Relaxed point defects in La3In5O12 (Ia-3d)

Each is one defect in a periodic cell, named by the atoms that it adds and removes. Nearby atoms may have rearranged, and its site needn't be the most stable one. Unless it was free, the lattice is the bulk crystal's, which may come from another functional.

In in place of one O atom (In21La12O47, charge +4, atomic moments summing to 0.6 μB), loosely relaxed in r2SCAN:
80
Lattice="6.6848 6.6848 -6.6848 6.6848 6.6848 6.6848 6.6848 -6.6848 -6.6848" pbc="T T T"
O 12.965 0.818 -11.493
In 11.667 0.06 -10.098
In 16.622 3.298 -10.056
In 9.994 -3.211 -9.991
O 14.667 2.416 -9.703
O 10.363 1.385 -9.215
In 13.338 3.33 -8.43
O 9.54 3.94 -7.872
O 8.733 -0.225 -7.501
O 14.135 4.738 -7.114
O 7.487 -4.725 -7.022
O 12.599 2.055 -6.961
In 13.2 -0.024 -6.869
In 9.986 -1.592 -6.653
La 16.656 5.063 -6.73
La 9.987 1.758 -6.642
O 7.43 2.022 -6.45
In 10.549 5.12 -6.212
O 8.783 6.304 -6.213
O 11.369 -0.266 -5.853
O 15.252 7.022 -5.848
O 9.182 -2.973 -5.37
O 15.833 2.815 -5.203
La 6.648 -3.3 -5.134
In 6.584 3.326 -5.098
O 10.882 3.495 -5.068
La 13.364 3.584 -5.119
O 12.395 5.855 -5.06
O 7.035 -0.779 -4.765
O 17.003 5.415 -4.195
O 10.269 7.988 -4.207
O 9.77 1.315 -4.018
O 7.925 4.151 -3.781
O 5.248 2.569 -3.724
La 8.269 6.673 -3.682
O 13.218 1.733 -3.552
O 14.722 9.351 -3.597
La 5.076 0.067 -3.497
In 8.366 -0.044 -3.375
In 3.383 -3.296 -3.318
La 11.681 -0.184 -3.336
In 9.802 3.327 -3.27
In 11.588 6.668 -3.305
La 15.084 6.81 -3.308
O 5.38 -2.511 -3.127
O 14.626 4.336 -3.103
O 2.818 1.355 -2.573
O 9.662 -1.398 -2.544
O 10.135 5.429 -2.493
O 6.442 6 -2.153
O 6.986 0.841 -2.119
O 13.031 7.443 -2.121
In 2.358 -0.726 -1.805
In 13.451 3.152 -1.846
La 6.615 3.372 -1.728
La 13.25 9.999 -1.699
O 10.765 9.7 -1.36
O 9.144 3.023 -1.307
O 4.115 3.777 -1.34
O 4.518 -0.264 -1.02
O 11.225 0.371 -0.862
O 12.601 4.564 -0.509
In 13.215 0.023 -0.081
In 6.649 0.09 -0.148
In 13.385 6.608 -0.112
La 3.375 1.819 0.016
La 9.96 4.989 -0.005
In 10.125 8.384 -0.001
In 9.925 1.684 0.052
O 7.357 4.681 0.23
O 5.875 2.048 0.273
O 8.539 7.071 0.273
O 12.461 11.377 0.275
O 11.387 6.928 0.679
O 10.702 3.108 1.32
In 6.706 3.354 1.654
In 8.353 7.461 2.421
O 9.54 5.571 2.804
O 5.285 4.052 2.98
O 6.99 5.824 4.659
